Relaxed structures: amorphous Sc0.8Al0.2O0.91N0.39 on 4H-SiC

The learned potential PET-MAD made the insulator by melting and quenching. DFT then relaxed each cell, the stacks only partly.

A periodic stack with two interfaces, and hydrogen caps where the channel is cut (Al9C120H24N21O48Sc36Si120), relaxed in r2SCAN:
378
Lattice="9.2284 5.328 0 -9.2284 5.328 0 0 0 43.6061" pbc="T T T"
Si -1.532 2.647 0.009
Si -3.079 5.308 -0.004
Si -4.638 7.968 -0.001
Si -0.008 10.65 0.028
Si -0.013 5.307 0.078
Si 6.117 5.299 0.076
C -0.014 1.759 0.64
C 3.049 1.76 0.608
C -4.615 4.408 0.584
C -1.549 4.424 0.638
C 1.531 4.424 0.612
C 4.591 4.412 0.648
C -3.086 7.087 0.598
C -0.005 7.093 0.594
C 3.066 7.089 0.63
C 6.145 7.094 0.6
C -1.548 9.749 0.607
C 1.527 9.745 0.601
Si -3.078 1.778 2.505
Si -0.001 1.773 2.519
Si 3.069 1.773 2.499
Si -4.615 4.432 2.491
Si -1.542 4.437 2.527
Si 1.542 4.436 2.508
Si 4.606 4.433 2.523
Si -3.078 7.101 2.498
Si 0.001 7.104 2.504
Si 3.076 7.102 2.505
Si -1.539 9.762 2.51
Si 1.539 9.762 2.504
C -1.538 0.888 3.142
C 1.538 0.888 3.142
C -6.152 3.552 3.142
C -3.076 3.552 3.142
C 0 3.552 3.142
C 3.076 3.552 3.142
C 6.152 3.552 3.142
C -4.614 6.216 3.142
C -1.538 6.216 3.142
C 1.538 6.216 3.142
C 4.614 6.216 3.142
C 0 8.88 3.142
Si -1.538 0.888 5.036
Si 1.538 0.888 5.036
Si -6.152 3.552 5.036
Si -3.076 3.552 5.036
Si 0 3.552 5.036
Si 3.076 3.552 5.036
Si 6.152 3.552 5.036
Si -4.614 6.216 5.036
Si -1.538 6.216 5.036
Si 1.538 6.216 5.036
Si 4.614 6.216 5.036
Si 0 8.88 5.036
C -3.076 1.776 5.666
C 0 1.776 5.666
C 3.076 1.776 5.666
C -7.69 4.44 5.666
C -4.614 4.44 5.666
C -1.538 4.44 5.666
C 1.538 4.44 5.666
C 4.614 4.44 5.666
C 7.69 4.44 5.666
C -3.076 7.104 5.666
C 0 7.104 5.666
C 3.076 7.104 5.666
Si -3.076 1.776 7.554
Si 0 1.776 7.554
Si 3.076 1.776 7.554
Si -7.69 4.44 7.554
Si -4.614 4.44 7.554
Si -1.538 4.44 7.554
Si 1.538 4.44 7.554
Si 4.614 4.44 7.554
Si 7.69 4.44 7.554
Si -3.076 7.104 7.554
Si 0 7.104 7.554
Si 3.076 7.104 7.554
C 0 0 8.178
C -4.614 2.664 8.178
C -1.538 2.664 8.178
C 1.538 2.664 8.178
C 4.614 2.664 8.178
C -6.152 5.328 8.178
C -3.076 5.328 8.178
C 0 5.328 8.178
C 3.076 5.328 8.178
C 6.152 5.328 8.178
C -1.538 7.992 8.178
C 1.538 7.992 8.178
Si 0 0 10.071
Si -4.614 2.664 10.071
Si -1.538 2.664 10.071
Si 1.538 2.664 10.071
Si 4.614 2.664 10.071
Si -6.152 5.328 10.071
Si -3.076 5.328 10.071
Si 0 5.328 10.071
Si 3.076 5.328 10.071
Si 6.152 5.328 10.071
Si -1.538 7.992 10.071
Si 1.538 7.992 10.071
C -3.076 1.776 10.702
C 0 1.776 10.702
C 3.076 1.776 10.702
C -7.69 4.44 10.702
C -4.614 4.44 10.702
C -1.538 4.44 10.702
C 1.538 4.44 10.702
C 4.614 4.44 10.702
C 7.69 4.44 10.702
C -3.076 7.104 10.702
C 0 7.104 10.702
C 3.076 7.104 10.702
H -3.076 1.776 11.772
H 0 1.776 11.772
H 3.076 1.776 11.772
H -7.69 4.44 11.772
H -4.614 4.44 11.772
H -1.538 4.44 11.772
H 1.538 4.44 11.772
H 4.614 4.44 11.772
H 7.69 4.44 11.772
H -3.076 7.104 11.772
H 0 7.104 11.772
H 3.076 7.104 11.772
H -3.076 1.776 15.632
H 0 1.776 15.632
H 3.076 1.776 15.632
H -7.69 4.44 15.632
H -4.614 4.44 15.632
H -1.538 4.44 15.632
H 1.538 4.44 15.632
H 4.614 4.44 15.632
H 7.69 4.44 15.632
H -3.076 7.104 15.632
H 0 7.104 15.632
H 3.076 7.104 15.632
C -3.076 1.776 16.702
C 0 1.776 16.702
C 3.076 1.776 16.702
C -7.69 4.44 16.702
C -4.614 4.44 16.702
C -1.538 4.44 16.702
C 1.538 4.44 16.702
C 4.614 4.44 16.702
C 7.69 4.44 16.702
C -3.076 7.104 16.702
C 0 7.104 16.702
C 3.076 7.104 16.702
Si 0 0 17.333
Si -4.614 2.664 17.333
Si -1.538 2.664 17.333
Si 1.538 2.664 17.333
Si 4.614 2.664 17.333
Si -6.152 5.328 17.333
Si -3.076 5.328 17.333
Si 0 5.328 17.333
Si 3.076 5.328 17.333
Si 6.152 5.328 17.333
Si -1.538 7.992 17.333
Si 1.538 7.992 17.333
C 0 0 19.227
C -4.614 2.664 19.227
C -1.538 2.664 19.227
C 1.538 2.664 19.227
C 4.614 2.664 19.227
C -6.152 5.328 19.227
C -3.076 5.328 19.227
C 0 5.328 19.227
C 3.076 5.328 19.227
C 6.152 5.328 19.227
C -1.538 7.992 19.227
C 1.538 7.992 19.227
Si -3.076 1.776 19.85
Si 0 1.776 19.85
Si 3.076 1.776 19.85
Si -7.69 4.44 19.85
Si -4.614 4.44 19.85
Si -1.538 4.44 19.85
Si 1.538 4.44 19.85
Si 4.614 4.44 19.85
Si 7.69 4.44 19.85
Si -3.076 7.104 19.85
Si 0 7.104 19.85
Si 3.076 7.104 19.85
C -3.076 1.776 21.738
C 0 1.776 21.738
C 3.076 1.776 21.738
C -7.69 4.44 21.738
C -4.614 4.44 21.738
C -1.538 4.44 21.738
C 1.538 4.44 21.738
C 4.614 4.44 21.738
C 7.69 4.44 21.738
C -3.076 7.104 21.738
C 0 7.104 21.738
C 3.076 7.104 21.738
Si -1.538 0.888 22.369
Si 1.538 0.888 22.369
Si -6.152 3.552 22.369
Si -3.076 3.552 22.369
Si 0 3.552 22.369
Si 3.076 3.552 22.369
Si 6.152 3.552 22.369
Si -4.614 6.216 22.369
Si -1.538 6.216 22.369
Si 1.538 6.216 22.369
Si 4.614 6.216 22.369
Si 0 8.88 22.369
C -1.538 0.888 24.262
C 1.538 0.888 24.262
C -6.152 3.552 24.262
C -3.076 3.552 24.262
C 0 3.552 24.262
C 3.076 3.552 24.262
C 6.152 3.552 24.262
C -4.614 6.216 24.262
C -1.538 6.216 24.262
C 1.538 6.216 24.262
C 4.614 6.216 24.262
C 0 8.88 24.262
Si -3.072 1.778 24.907
Si 0.004 1.778 24.901
Si 3.083 1.783 24.883
Si -7.682 4.445 24.885
Si -4.61 4.447 24.901
Si -1.532 4.444 24.906
Si 1.544 4.441 24.908
Si 4.61 4.442 24.911
Si 7.685 4.444 24.884
Si -3.085 7.101 24.867
Si -0.001 7.098 24.9
Si 3.078 7.097 24.901
C -3.1 7.102 26.74
C -3.059 1.795 26.799
C 0.023 1.779 26.796
C 3.104 1.803 26.758
C 1.56 4.447 26.791
C 7.679 4.444 26.778
C -7.669 4.459 26.784
C -4.599 4.474 26.807
C -1.514 4.469 26.809
C 4.618 4.452 26.82
C -0.008 7.108 26.816
C 3.081 7.102 26.792
Si -1.597 7.982 27.332
Si -4.614 2.686 27.418
Si 1.584 2.674 27.429
Si 4.63 2.68 27.411
Si 6.146 5.349 27.429
Si -6.14 5.387 27.397
Si -3.041 5.359 27.411
Si 1.552 8.003 27.361
Si -0.002 10.649 27.361
Si -1.503 2.695 27.454
Si 0.05 5.313 27.467
Si 3.076 5.331 27.519
O -1.808 7.944 28.971
O 1.506 8.031 29.02
O -0.033 10.547 29.021
N 1.726 2.635 29.137
N -4.648 2.749 29.116
O 0.179 5.209 29.122
O 6.077 5.388 29.086
O -2.989 5.502 29.103
O -6.072 5.583 29.057
O -4.531 7.956 29.115
N -1.417 2.744 29.155
N 3.036 5.314 29.252
Sc -0.186 8.674 29.933
Sc 0.116 1.664 30.057
Sc -3.025 1.905 30.064
Al 3.179 1.859 30.125
Al 1.673 4.265 30.128
Sc -4.673 4.553 30.132
Al -2.986 7.193 30.241
Sc 2.957 7.196 30.198
Sc 4.722 4.561 30.505
Sc -1.329 4.663 30.498
O 3.129 3.471 31.23
O 0.308 3.675 31.316
N -4.55 6.431 31.338
O -3.055 3.686 31.413
O -2.915 8.823 31.418
O 4.803 6.402 31.521
N -1.556 6.565 31.456
O 1.69 1.276 31.61
O -5.887 3.685 31.571
O -1.362 1.313 31.665
O 1.802 6.478 31.727
N 0.123 9.114 31.775
Sc -7.437 4.674 32.574
Sc 7.739 4.732 32.581
Sc 0.119 7.077 32.679
Al -2.731 7.357 32.849
Sc 3.493 2.145 32.884
Sc 0.25 2.24 32.882
Sc -4.235 4.776 32.901
Sc -2.977 2.06 32.976
Sc 3.174 7.21 33.141
O -5.864 5.611 33.837
O -4.116 8.156 33.776
O 0.089 0.358 33.915
O -2.816 5.809 33.872
O -1.441 8.341 33.942
O -1.309 2.933 34.106
N -4.392 3.011 34.116
N 1.8 8.491 34.058
O 0.066 5.547 34.233
N 6.38 5.714 34.205
O 1.843 2.626 34.261
N 2.988 6 34.749
Sc 1.667 4.602 34.979
Sc -1.552 4.813 35.008
Sc 0.248 9.155 35.121
Sc 6.114 3.907 35.159
Sc -1.378 1.312 35.447
Sc -5.719 4.104 35.417
Sc 4.821 6.613 35.673
Al 1.853 1.611 35.766
O -7.407 5.207 36.312
Al 2.081 6.839 36.29
O 8.115 4.772 36.435
O 0.279 1.943 36.566
N 4.997 4.673 36.702
O 0.641 7.846 36.658
O 3.466 7.834 36.706
O -4.455 5.099 36.79
O -2.71 1.719 36.898
O 3.034 2.165 36.926
N 1.716 5.134 37.035
O -1.199 4.943 37.069
Sc 0.185 0.337 37.717
Sc 3.388 4.008 37.721
Sc -2.986 4.948 38.134
Sc -5.958 5.634 38.075
Al 0.274 5.085 38.223
Sc 6.172 5.518 38.18
Sc 0.124 8.392 38.486
O 7.908 4.566 39.028
N -7.708 4.728 39.133
O -2.987 6.607 39.303
N 0.173 6.643 39.354
N -4.556 4.394 39.543
O 4.282 4.774 39.518
O -6.072 7.067 39.646
O 1.198 4.204 39.703
O -1.397 4.198 39.773
O 6.027 6.678 39.844
Sc -3.078 3.208 40.641
Sc -1.534 6.324 40.627
Sc -6.112 3.614 40.687
Sc -4.488 6.214 40.709
Sc 3.061 3.511 40.777
Sc -7.67 6.128 40.819
Sc 1.461 6.137 40.892
Al -0.076 3.637 40.993
Sc 7.633 4.49 41.037
Al 4.745 5.986 40.974
N 1.36 2.668 41.822
N 4.562 7.799 41.793
N -1.533 7.991 41.809
N -6.161 5.271 41.85
O -3.011 5.296 41.933
N 3.14 5.318 41.85
O 1.622 7.885 41.909
O -0.03 0.032 41.962
O -1.437 2.782 41.959
O 6.037 5.241 42.026
O -0.041 5.254 41.968
O -4.729 7.923 41.956
Si 4.585 7.944 43.517
Si -1.55 7.968 43.516
Si 1.498 2.643 43.551
Si -6.155 5.306 43.573
Si 3.076 5.32 43.578
Si 1.547 7.968 43.58

A periodic stack with two interfaces, and hydrogen caps where the channel is cut (Al9C120H24N21O48Sc36Si120), relaxed in r2SCAN:
378
Lattice="9.2284 5.328 0 -9.2284 5.328 0 0 0 43.523" pbc="T T T"
Si -4.597 7.981 -0.004
Si 1.557 7.988 0.37
C -3.063 1.789 0.628
C 0.005 1.775 0.597
C -4.594 4.446 0.604
C 1.535 4.448 0.62
C 4.609 4.435 0.604
C -7.694 4.45 0.616
C -1.524 4.452 0.61
C -6.146 7.096 0.61
C -3.06 7.095 0.619
C 0.009 7.087 0.618
C 3.108 7.106 0.616
C -1.531 9.76 0.619
Si -3.068 1.781 2.496
Si -0.006 1.776 2.487
Si -7.692 4.449 2.55
Si -4.602 4.447 2.495
Si -1.536 4.436 2.498
Si 1.536 4.433 2.501
Si 4.611 4.434 2.49
Si 7.685 4.442 2.498
Si -6.149 7.103 2.492
Si -3.077 7.103 2.5
Si 3.09 7.1 2.548
Si -0.004 7.096 2.552
C -1.538 0.888 3.142
C 1.538 0.888 3.142
C -6.152 3.552 3.142
C -3.076 3.552 3.142
C 0 3.552 3.142
C 3.076 3.552 3.142
C 6.152 3.552 3.142
C -4.614 6.216 3.142
C -1.538 6.216 3.142
C 1.538 6.216 3.142
C 4.614 6.216 3.142
C 0 8.88 3.142
Si -1.538 0.888 5.036
Si 1.538 0.888 5.036
Si -6.152 3.552 5.036
Si -3.076 3.552 5.036
Si 0 3.552 5.036
Si 3.076 3.552 5.036
Si 6.152 3.552 5.036
Si -4.614 6.216 5.036
Si -1.538 6.216 5.036
Si 1.538 6.216 5.036
Si 4.614 6.216 5.036
Si 0 8.88 5.036
C -3.076 1.776 5.666
C 0 1.776 5.666
C 3.076 1.776 5.666
C -7.69 4.44 5.666
C -4.614 4.44 5.666
C -1.538 4.44 5.666
C 1.538 4.44 5.666
C 4.614 4.44 5.666
C 7.69 4.44 5.666
C -3.076 7.104 5.666
C 0 7.104 5.666
C 3.076 7.104 5.666
Si -3.076 1.776 7.554
Si 0 1.776 7.554
Si 3.076 1.776 7.554
Si -7.69 4.44 7.554
Si -4.614 4.44 7.554
Si -1.538 4.44 7.554
Si 1.538 4.44 7.554
Si 4.614 4.44 7.554
Si 7.69 4.44 7.554
Si -3.076 7.104 7.554
Si 0 7.104 7.554
Si 3.076 7.104 7.554
C 0 0 8.178
C -4.614 2.664 8.178
C -1.538 2.664 8.178
C 1.538 2.664 8.178
C 4.614 2.664 8.178
C -6.152 5.328 8.178
C -3.076 5.328 8.178
C 0 5.328 8.178
C 3.076 5.328 8.178
C 6.152 5.328 8.178
C -1.538 7.992 8.178
C 1.538 7.992 8.178
Si 0 0 10.071
Si -4.614 2.664 10.071
Si -1.538 2.664 10.071
Si 1.538 2.664 10.071
Si 4.614 2.664 10.071
Si -6.152 5.328 10.071
Si -3.076 5.328 10.071
Si 0 5.328 10.071
Si 3.076 5.328 10.071
Si 6.152 5.328 10.071
Si -1.538 7.992 10.071
Si 1.538 7.992 10.071
C -3.076 1.776 10.702
C 0 1.776 10.702
C 3.076 1.776 10.702
C -7.69 4.44 10.702
C -4.614 4.44 10.702
C -1.538 4.44 10.702
C 1.538 4.44 10.702
C 4.614 4.44 10.702
C 7.69 4.44 10.702
C -3.076 7.104 10.702
C 0 7.104 10.702
C 3.076 7.104 10.702
H -3.076 1.776 11.772
H 0 1.776 11.772
H 3.076 1.776 11.772
H -7.69 4.44 11.772
H -4.614 4.44 11.772
H -1.538 4.44 11.772
H 1.538 4.44 11.772
H 4.614 4.44 11.772
H 7.69 4.44 11.772
H -3.076 7.104 11.772
H 0 7.104 11.772
H 3.076 7.104 11.772
H -3.076 1.776 15.632
H 0 1.776 15.632
H 3.076 1.776 15.632
H -7.69 4.44 15.632
H -4.614 4.44 15.632
H -1.538 4.44 15.632
H 1.538 4.44 15.632
H 4.614 4.44 15.632
H 7.69 4.44 15.632
H -3.076 7.104 15.632
H 0 7.104 15.632
H 3.076 7.104 15.632
C -3.076 1.776 16.702
C 0 1.776 16.702
C 3.076 1.776 16.702
C -7.69 4.44 16.702
C -4.614 4.44 16.702
C -1.538 4.44 16.702
C 1.538 4.44 16.702
C 4.614 4.44 16.702
C 7.69 4.44 16.702
C -3.076 7.104 16.702
C 0 7.104 16.702
C 3.076 7.104 16.702
Si 0 0 17.333
Si -4.614 2.664 17.333
Si -1.538 2.664 17.333
Si 1.538 2.664 17.333
Si 4.614 2.664 17.333
Si -6.152 5.328 17.333
Si -3.076 5.328 17.333
Si 0 5.328 17.333
Si 3.076 5.328 17.333
Si 6.152 5.328 17.333
Si -1.538 7.992 17.333
Si 1.538 7.992 17.333
C 0 0 19.227
C -4.614 2.664 19.227
C -1.538 2.664 19.227
C 1.538 2.664 19.227
C 4.614 2.664 19.227
C -6.152 5.328 19.227
C -3.076 5.328 19.227
C 0 5.328 19.227
C 3.076 5.328 19.227
C 6.152 5.328 19.227
C -1.538 7.992 19.227
C 1.538 7.992 19.227
Si -3.076 1.776 19.85
Si 0 1.776 19.85
Si 3.076 1.776 19.85
Si -7.69 4.44 19.85
Si -4.614 4.44 19.85
Si -1.538 4.44 19.85
Si 1.538 4.44 19.85
Si 4.614 4.44 19.85
Si 7.69 4.44 19.85
Si -3.076 7.104 19.85
Si 0 7.104 19.85
Si 3.076 7.104 19.85
C -3.076 1.776 21.738
C 0 1.776 21.738
C 3.076 1.776 21.738
C -7.69 4.44 21.738
C -4.614 4.44 21.738
C -1.538 4.44 21.738
C 1.538 4.44 21.738
C 4.614 4.44 21.738
C 7.69 4.44 21.738
C -3.076 7.104 21.738
C 0 7.104 21.738
C 3.076 7.104 21.738
Si -1.538 0.888 22.369
Si 1.538 0.888 22.369
Si -6.152 3.552 22.369
Si -3.076 3.552 22.369
Si 0 3.552 22.369
Si 3.076 3.552 22.369
Si 6.152 3.552 22.369
Si -4.614 6.216 22.369
Si -1.538 6.216 22.369
Si 1.538 6.216 22.369
Si 4.614 6.216 22.369
Si 0 8.88 22.369
C -1.538 0.888 24.262
C 1.538 0.888 24.262
C -6.152 3.552 24.262
C -3.076 3.552 24.262
C 0 3.552 24.262
C 3.076 3.552 24.262
C 6.152 3.552 24.262
C -4.614 6.216 24.262
C -1.538 6.216 24.262
C 1.538 6.216 24.262
C 4.614 6.216 24.262
C 0 8.88 24.262
Si -3.08 1.777 24.905
Si -0.005 1.774 24.891
Si -4.612 4.441 24.901
Si -1.544 4.441 24.893
Si 1.534 4.442 24.886
Si 4.612 4.436 24.893
Si -6.149 7.101 24.881
Si -3.077 7.1 24.888
Si -0.002 7.104 24.903
Si 3.076 7.104 24.894
Si -1.539 9.766 24.897
Si 1.541 9.763 24.892
C -6.154 7.1 26.743
C -0.014 1.775 26.786
C -4.611 4.44 26.801
C -1.558 4.439 26.788
C 1.518 4.441 26.788
C 4.603 4.431 26.786
C 7.687 4.44 26.79
C -3.08 7.092 26.762
C -0.008 7.099 26.808
C 3.069 7.1 26.791
C 6.136 7.107 26.806
C 1.544 9.751 26.779
Si 1.539 2.645 27.342
Si -1.556 2.662 27.442
Si -9.21 5.324 27.374
Si -6.158 5.337 27.42
Si -3.083 5.34 27.405
Si -0.033 5.318 27.395
Si 3.067 5.324 27.374
Si 6.139 5.329 27.392
Si -4.609 7.963 27.423
Si -1.569 7.98 27.444
Si 1.534 7.981 27.423
Si 4.597 7.995 27.439
O 1.64 2.651 28.983
O 6.118 5.271 29.04
O 0.068 10.596 29.021
O -1.587 2.76 29.057
O -0.089 5.284 29.078
O 3.043 5.33 29.054
N -6.165 5.426 29.125
O -3.073 5.386 29.131
N -4.604 7.863 29.131
O 1.534 7.933 29.097
O 4.475 8.061 29.08
N -1.659 7.942 29.15
Al 3.002 1.845 29.877
Sc 7.744 4.549 30.058
Al -3.116 7.11 30.119
Sc 4.578 4.384 30.217
Sc 1.425 4.321 30.272
Sc -4.696 4.459 30.265
Sc -0.102 7.096 30.274
Sc -1.691 4.183 30.379
Sc -7.628 4.645 30.386
Sc 3.058 7.012 30.424
N 3.02 3.393 31.23
O 0.043 8.893 31.21
O 6.158 3.596 31.342
O -4.516 6.368 31.425
O 3.19 8.774 31.416
O -0.112 3.696 31.453
N 1.488 6.026 31.536
N -7.333 6.261 31.602
N -1.758 6.444 31.617
O -3.272 3.718 31.652
O 7.996 5.867 31.712
N 4.41 5.991 31.761
Sc 0.172 1.879 32.172
Al -5.907 7.216 32.335
Sc 6.3 5.495 32.64
Al -2.519 7.872 32.696
Sc 2.933 4.826 32.904
Sc 4.659 7.931 32.866
Sc -0.045 5.91 33.053
Sc -3.13 5.27 33.209
Sc -0.038 9.38 33.173
O -1.987 9.348 33.683
O 3.306 2.822 33.804
O 5.965 6.828 34.016
O -0.038 2.201 34.116
O -4.591 4.143 34.137
O -1.426 4.704 34.057
N -3.305 7.084 34.141
N -0.01 7.608 34.179
O 1.17 4.766 34.455
O -8.324 4.85 34.684
O 3.614 5.792 34.743
Al -0.262 3.756 34.92
Sc -1.825 7.756 35.439
Sc -4.938 7.732 35.514
Sc 0.07 1.013 35.709
Sc 1.259 8.429 35.686
Al 2.317 5.176 35.798
Sc 5.449 5.932 35.8
Al -4.648 4.237 35.895
O 5.82 3.893 36.346
O 7.398 6.181 36.54
O -0.203 3.178 36.602
O -3.179 3.619 36.707
N 2.951 3.721 36.71
N -4.711 5.958 36.665
N 3.051 8.844 36.68
O 1.543 6.503 36.816
O -1.627 6.333 36.899
O -0.364 8.718 36.896
O 1.535 1.109 36.991
O 4.554 6.109 37.743
Sc -1.844 2.572 37.921
Sc 1.48 2.913 37.871
Sc 7.479 4.597 37.901
Sc -6.266 5.33 37.868
Sc -3.1 5.387 37.91
Sc -0.156 6.956 38.063
Sc 3.024 7.398 38.114
Sc 4.458 4.086 38.204
N -2.951 8.835 39.2
O 2.906 3.482 39.41
O -6.172 3.685 39.396
N -2.927 3.659 39.435
N 7.69 6.192 39.36
O -0.036 3.565 39.458
O -4.572 6.126 39.481
O -7.574 6.197 39.549
O 1.225 6.371 39.615
O -1.463 6.067 39.672
O 0.018 8.561 39.695
Sc -7.697 4.452 40.506
Sc -3.099 7.242 40.528
Sc -0.009 1.841 40.619
Sc -4.596 4.354 40.619
Al -1.555 4.35 40.584
Sc -3.049 1.761 40.715
Sc 7.552 4.445 40.744
Sc 1.699 4.603 40.652
Al -0.206 6.974 40.715
Sc 3.091 1.81 40.758
N -1.515 2.802 41.742
N 1.561 2.748 41.771
N -6.201 5.214 41.773
O -2.983 5.29 41.803
O -0.042 5.405 41.809
N 6.179 5.395 41.81
N -1.427 7.886 41.795
O 0.048 10.618 41.839
O -4.554 2.699 41.863
O 2.955 5.443 41.888
O -4.548 7.838 41.879
Si -1.53 2.68 43.447
Si -4.572 2.675 43.503
Si 1.549 2.673 43.464
Si -6.131 5.319 43.463
Si -3.05 5.328 43.48
Si 0.006 5.308 43.509
Si 3.077 5.316 43.485
Si 6.145 5.34 43.472
Si 9.207 5.335 43.515
Si -1.537 7.991 43.48
